Relaxed point defects in Zn2SiO4 (R-3)

Each is one defect in a periodic cell, named by the atoms that it adds and removes. Nearby atoms may have rearranged, and its site needn't be the most stable one. Unless it was free, the lattice is the bulk crystal's, which may come from another functional.

Sc in place of one Si atom (O48ScSi11Zn24, charge -1), loosely relaxed in r2SCAN:
84
Lattice="6.9719 -4.0252 6.1921 -6.9719 -4.0252 6.1921 0 -8.0504 -6.1921" pbc="T T T"
O 2.24 -9.341 -3.895
O 0.007 -5.571 -3.942
O -2.201 -9.28 -3.804
Zn -1.14 -5.427 -2.387
Zn -1.676 -10.42 -2.332
Zn 2.844 -8.399 -2.318
Zn 1.792 -5.768 -0.855
O -0.065 -5.442 -0.851
Zn 1.153 -10.645 -0.791
Zn -2.866 -7.795 -0.81
O -2.051 -9.604 -0.581
O 2.326 -9.057 -0.542
Zn -4.173 -12.33 0.758
O -2.275 -11.915 0.773
O 0.012 -10.638 0.77
Si -1.614 -10.422 0.766
Zn 5.77 -9.572 0.766
Si 2.856 -8.254 0.788
O 4.482 -8.135 0.768
O -2.503 -6.851 0.766
O 2.316 -6.714 0.775
Sc -1.203 -5.374 0.753
O -2.411 -3.836 0.784
Zn -1.612 -2.152 0.783
O -4.921 -10.536 0.921
O 4.598 -11.118 0.951
O 0.327 -2.557 0.962
O -2.003 -9.624 2.126
O 2.328 -8.973 2.151
O 2.483 -12.009 2.326
Si 4.102 -11.82 2.335
Zn 1.192 -10.557 2.308
Si -5.341 -9.768 2.294
Zn -2.819 -7.846 2.319
Si 1.241 -2.593 2.312
O -4.726 -8.268 2.375
Zn 1.685 -5.771 2.37
O -0.183 -5.605 2.392
O 2.226 -3.887 2.353
O 4.961 -5.528 2.513
O -4.702 -5.036 2.55
O -0.302 -13.574 2.558
O -4.821 -10.616 3.588
O 0.296 -2.515 3.649
O 4.562 -10.973 3.651
O 4.715 -7.834 3.828
Si -1.256 -13.546 3.879
O -2.193 -12.218 3.894
Zn -1.625 -10.368 3.868
Zn 2.834 -8.283 3.922
Si 5.404 -6.358 3.857
Zn -1.224 -5.537 3.934
Si -4.169 -4.253 3.878
O -2.546 -4.106 3.898
O 0.312 -10.538 4.038
O -2.318 -7.145 4.069
O 2.075 -6.495 4.144
O -0.355 -13.662 5.224
O 5.069 -5.475 5.18
O -4.691 -5.001 5.229
O 2.146 -11.96 5.342
Zn 1.583 -13.799 5.404
Si 1.218 -10.626 5.389
O -2.216 -9.393 5.434
O 2.19 -9.317 5.422
Si -2.801 -7.863 5.435
Zn -5.784 -6.646 5.396
O -0.028 -5.4 5.447
Zn 4.141 -3.78 5.39
O -4.413 -8.001 5.482
Si 1.581 -5.672 5.452
O 2.264 -4.188 5.463
O 0.282 -10.633 6.734
O -2.263 -7.062 6.757
O 1.915 -6.51 6.804
Zn -1.661 -10.402 6.985
Zn 2.745 -8.3 6.992
Zn -1.153 -5.45 6.999
Zn 1.193 -10.677 8.469
Zn -2.822 -7.775 8.486
Zn 1.656 -5.713 8.538
O 0.044 -10.644 10.026
O -2.299 -6.753 10.045
O 2.226 -6.745 10.066

Sc in place of one Si atom (O48ScSi11Zn24, charge +1), loosely relaxed in r2SCAN:
84
Lattice="6.9719 -4.0252 6.1921 -6.9719 -4.0252 6.1921 0 -8.0504 -6.1921" pbc="T T T"
O 2.054 -9.328 -3.965
O 0.057 -5.504 -3.919
O -2.215 -9.318 -3.75
Zn 2.805 -8.426 -2.375
Zn -1.084 -5.445 -2.359
Zn -1.733 -10.422 -2.23
Zn 1.922 -5.813 -0.884
Zn 1.135 -10.633 -0.778
Zn -2.867 -7.666 -0.803
O 0.035 -5.551 -0.84
O -2.062 -9.459 -0.556
O 2.343 -9.074 -0.574
O -2.753 -5.067 0.628
O -2.279 -11.817 0.749
Zn -4.164 -12.28 0.77
O -0.008 -10.571 0.767
Si -1.623 -10.316 0.777
Zn 5.833 -9.597 0.766
Si 2.875 -8.296 0.773
O 4.503 -8.207 0.79
O 2.393 -6.732 0.768
O -2.388 -6.514 0.757
Sc -0.757 -4.926 0.784
Zn -1.348 -1.617 0.82
O -4.915 -10.491 0.889
O 4.763 -11.259 0.951
O 0.189 -2.827 0.99
O -2.004 -9.469 2.115
O 2.329 -9 2.138
O 2.505 -11.979 2.304
Zn 1.159 -10.556 2.319
Si -5.288 -9.717 2.267
O -4.675 -8.204 2.322
Zn -2.807 -7.692 2.343
O 2.237 -3.906 2.349
Si 1.203 -2.666 2.346
Si 4.115 -11.821 2.352
Zn 1.79 -5.837 2.394
O -0.111 -5.711 2.398
O -0.286 -13.557 2.536
O 4.903 -5.599 2.567
O -4.815 -5.038 2.589
O -4.727 -10.581 3.537
O 4.582 -10.947 3.643
O 0.241 -2.601 3.662
O -2.234 -12.222 3.822
Zn -1.704 -10.349 3.835
O -2.539 -4.133 3.784
Si -1.248 -13.52 3.856
Zn 2.834 -8.322 3.906
Si 5.374 -6.395 3.916
Si -4.177 -4.245 3.867
O 0.219 -10.708 4.007
O 4.726 -7.886 3.997
Zn -1.15 -5.528 3.958
O -2.33 -7.072 4.099
O 2.173 -6.486 4.168
O -0.341 -13.625 5.2
O 5.029 -5.502 5.249
O -4.675 -4.976 5.244
O 1.93 -9.25 5.333
Zn 1.606 -13.746 5.37
O 2.175 -11.887 5.394
Si 1.106 -10.652 5.366
O -2.201 -9.364 5.437
Zn -5.7 -6.631 5.361
Zn 4.106 -3.722 5.357
O -4.397 -8.001 5.513
Si -2.779 -7.832 5.457
Si 1.65 -5.678 5.47
O 0.03 -5.481 5.493
O 2.26 -4.165 5.481
O 0.215 -10.669 6.742
O -2.258 -7.024 6.78
O 2.107 -6.493 6.822
Zn -1.729 -10.431 6.989
Zn 2.381 -8.386 6.988
Zn -1.169 -5.381 6.999
Zn 1.09 -10.719 8.485
Zn -2.784 -7.799 8.483
Zn 1.661 -5.683 8.543
O -2.273 -6.754 10.027
O 0.018 -10.655 10.096
O 2.279 -6.716 10.062

Sc in place of one Si atom (O48ScSi11Zn24, charge +3, atomic moments summing to 3.6 μB), loosely relaxed in r2SCAN:
84
Lattice="6.9719 -4.0252 6.1921 -6.9719 -4.0252 6.1921 0 -8.0504 -6.1921" pbc="T T T"
O 0.021 -5.525 -3.953
O 2.159 -9.366 -3.94
O -2.163 -9.239 -3.781
Zn 2.82 -8.426 -2.364
Zn -1.136 -5.421 -2.423
Zn -1.681 -10.392 -2.302
Zn 1.844 -5.784 -0.88
O -0.02 -5.366 -0.9
Zn 1.139 -10.629 -0.794
Zn -2.813 -7.754 -0.766
O -2.062 -9.568 -0.574
O 2.34 -9.067 -0.564
Zn -4.18 -12.334 0.747
O -2.282 -11.902 0.738
Zn 5.782 -9.546 0.743
Sc -1.062 -5.174 0.742
O 0.007 -10.618 0.777
Si -1.618 -10.405 0.762
Si 2.853 -8.271 0.773
O 4.481 -8.115 0.781
O -2.278 -6.786 0.809
O 2.292 -6.725 0.759
O -2.488 -3.762 0.822
Zn -1.606 -2.055 0.808
O -4.924 -10.536 0.9
O 4.599 -11.073 0.97
O 0.258 -2.767 0.966
O -2.024 -9.609 2.129
O 2.337 -8.978 2.15
Zn 1.187 -10.556 2.307
Si -5.329 -9.765 2.273
O -4.698 -8.258 2.35
Zn -2.823 -7.836 2.296
O 2.243 -3.92 2.346
Si 1.21 -2.649 2.312
O 2.501 -11.99 2.366
Si 4.12 -11.782 2.357
Zn 1.769 -5.794 2.385
O -0.131 -5.636 2.419
O -0.296 -13.532 2.548
O 4.906 -5.571 2.54
O -4.682 -5.072 2.521
O -4.83 -10.619 3.573
O 0.269 -2.602 3.649
O 4.578 -10.941 3.684
O -2.531 -4.109 3.783
Si -1.244 -13.516 3.873
O -2.218 -12.206 3.872
Zn -1.603 -10.371 3.864
Zn 2.818 -8.3 3.91
Si 5.389 -6.347 3.895
Si -4.174 -4.267 3.854
O 0.331 -10.576 4.049
O 4.712 -7.849 3.976
Zn -1.229 -5.548 3.951
O -2.338 -7.113 4.051
O 2.08 -6.503 4.16
O -0.325 -13.578 5.217
O 5.045 -5.46 5.22
O -4.651 -5.033 5.209
Zn 1.616 -13.776 5.381
O 2.214 -11.934 5.413
Si 1.224 -10.63 5.411
O -2.189 -9.372 5.419
O 2.201 -9.315 5.436
Si -2.787 -7.85 5.432
Zn -5.773 -6.645 5.411
O -0.034 -5.412 5.439
Zn 4.135 -3.734 5.405
O -4.408 -8.01 5.454
Si 1.58 -5.66 5.461
O 2.263 -4.175 5.471
O 0.283 -10.635 6.749
O -2.28 -7.045 6.76
O 1.921 -6.48 6.823
Zn -1.656 -10.382 6.98
Zn 2.645 -8.276 6.994
Zn -1.164 -5.442 7.005
Zn 1.154 -10.695 8.491
Zn -2.787 -7.769 8.498
Zn 1.648 -5.675 8.556
O 0.026 -10.647 10.056
O 2.224 -6.762 10.053
O -2.267 -6.746 10.056

Sc in place of one Si atom (O48ScSi11Zn24, atomic moments summing to 0.9 μB), loosely relaxed in r2SCAN:
84
Lattice="6.9719 -4.0252 6.1921 -6.9719 -4.0252 6.1921 0 -8.0504 -6.1921" pbc="T T T"
O 2.221 -9.35 -3.91
O -0.004 -5.552 -3.949
O -2.199 -9.28 -3.799
Zn -1.151 -5.445 -2.406
Zn -1.676 -10.412 -2.317
Zn 2.833 -8.403 -2.332
Zn 1.8 -5.769 -0.868
O -0.071 -5.44 -0.857
Zn 1.153 -10.645 -0.794
Zn -2.869 -7.805 -0.798
O -2.052 -9.602 -0.579
O 2.33 -9.064 -0.551
O -2.279 -11.92 0.742
Zn 5.764 -9.565 0.749
Sc -1.176 -5.382 0.749
Zn -4.176 -12.328 0.755
O 0.012 -10.646 0.766
Si -1.612 -10.43 0.764
Si 2.849 -8.26 0.78
O 4.474 -8.127 0.786
O -2.463 -6.845 0.779
O 2.29 -6.721 0.764
O -2.427 -3.809 0.823
Zn -1.59 -2.101 0.793
O -4.936 -10.542 0.913
O 4.599 -11.117 0.96
O 0.312 -2.604 0.959
O -2.004 -9.633 2.125
O 2.321 -8.976 2.145
O 2.482 -12.01 2.337
Si 4.098 -11.818 2.34
Zn 1.185 -10.562 2.306
Si -5.355 -9.773 2.284
Zn -2.833 -7.872 2.315
O 2.225 -3.898 2.339
Si 1.234 -2.606 2.31
O -4.729 -8.274 2.366
Zn 1.718 -5.774 2.366
O -0.169 -5.596 2.402
O -0.306 -13.579 2.549
O 4.93 -5.562 2.533
O -4.707 -5.041 2.53
O -4.847 -10.623 3.582
O 0.286 -2.542 3.644
O 4.563 -10.982 3.664
O -2.535 -4.114 3.803
Si -1.26 -13.548 3.87
O -2.204 -12.223 3.879
Zn -1.621 -10.379 3.869
Zn 2.818 -8.295 3.904
O 4.709 -7.851 3.935
Si 5.395 -6.367 3.881
Si -4.168 -4.252 3.856
O 0.318 -10.537 4.043
Zn -1.23 -5.563 3.95
O -2.327 -7.147 4.061
O 2.067 -6.506 4.137
O -0.357 -13.654 5.214
O 5.059 -5.477 5.203
O -4.66 -5.007 5.211
Zn 1.579 -13.8 5.395
O 2.152 -11.958 5.366
Si 1.216 -10.627 5.397
O -2.223 -9.398 5.429
O 2.206 -9.324 5.426
Si -2.808 -7.87 5.433
Zn -5.773 -6.631 5.396
Si 1.582 -5.674 5.445
O -0.029 -5.416 5.444
Zn 4.136 -3.764 5.395
O -4.422 -8.005 5.465
O 2.263 -4.191 5.451
O 0.28 -10.617 6.74
O -2.274 -7.069 6.754
O 1.937 -6.507 6.798
Zn -1.663 -10.398 6.985
Zn 2.701 -8.306 6.987
Zn -1.161 -5.458 6.998
Zn 1.178 -10.692 8.476
Zn -2.814 -7.787 8.486
Zn 1.645 -5.705 8.535
O 0.034 -10.651 10.039
O -2.298 -6.761 10.039
O 2.235 -6.746 10.056

Sc in place of one Si atom (O48ScSi11Zn24, charge +2, atomic moments summing to 0.9 μB), loosely relaxed in r2SCAN:
84
Lattice="6.9719 -4.0252 6.1921 -6.9719 -4.0252 6.1921 0 -8.0504 -6.1921" pbc="T T T"
O 2.101 -9.328 -3.952
O 0.026 -5.506 -3.91
O -2.173 -9.293 -3.741
Zn 2.824 -8.414 -2.357
Zn -1.095 -5.424 -2.351
Zn -1.705 -10.438 -2.251
Zn 1.879 -5.804 -0.864
Zn 1.134 -10.624 -0.78
Zn -2.838 -7.75 -0.835
O -0.015 -5.494 -0.78
O -2.034 -9.499 -0.561
O 2.371 -9.093 -0.565
O -2.799 -5.263 0.589
O -2.266 -11.841 0.732
Zn 5.83 -9.579 0.747
Sc -0.818 -4.705 0.739
Zn -4.148 -12.274 0.777
O 0.012 -10.59 0.78
Si -1.602 -10.349 0.78
Si 2.88 -8.297 0.778
O 4.506 -8.187 0.814
O 2.359 -6.745 0.762
O -2.402 -6.621 0.795
Zn -1.257 -1.426 0.815
O -4.933 -10.498 0.902
O 4.782 -11.256 0.957
O 0.212 -2.738 0.975
O -1.999 -9.514 2.12
O 2.346 -9 2.149
O 2.524 -11.982 2.319
Zn 1.186 -10.56 2.316
Si -5.323 -9.735 2.282
O -4.708 -8.22 2.344
Zn 1.735 -5.824 2.347
O -0.18 -5.627 2.294
O 2.222 -3.916 2.317
Si 1.222 -2.644 2.341
Si 4.13 -11.812 2.365
Zn -2.846 -7.788 2.397
O -0.272 -13.558 2.527
O 4.889 -5.619 2.584
O -4.82 -5.025 2.583
O -4.784 -10.592 3.565
O 4.583 -10.932 3.663
O -2.523 -4.138 3.695
O 0.261 -2.598 3.654
Si -1.234 -13.525 3.846
O -2.217 -12.224 3.824
Si -4.158 -4.227 3.85
Zn -1.672 -10.368 3.851
Zn 2.848 -8.286 3.889
Zn -1.156 -5.551 3.925
O 0.262 -10.679 4.021
Si 5.381 -6.369 3.95
O 4.731 -7.861 4.12
O -2.312 -7.095 4.097
O 2.111 -6.481 4.12
O -0.324 -13.613 5.193
O -4.63 -4.956 5.233
O 1.973 -9.238 5.339
Zn -5.658 -6.597 5.346
O 5.048 -5.446 5.26
Zn 1.615 -13.755 5.374
O 2.206 -11.88 5.428
Si 1.137 -10.644 5.385
O -2.205 -9.382 5.437
Si 1.629 -5.673 5.441
Zn 4.084 -3.69 5.358
O -4.397 -8.006 5.49
Si -2.775 -7.849 5.463
O 0.007 -5.483 5.459
O 2.25 -4.167 5.467
O 0.236 -10.641 6.749
O -2.258 -7.045 6.785
O 2.091 -6.494 6.792
Zn -1.719 -10.418 7
Zn 2.329 -8.373 7.001
Zn -1.165 -5.403 6.994
Zn 1.084 -10.715 8.5
Zn -2.787 -7.814 8.492
Zn 1.67 -5.68 8.528
O -2.264 -6.754 10.02
O 0.024 -10.645 10.111
O 2.313 -6.694 10.056
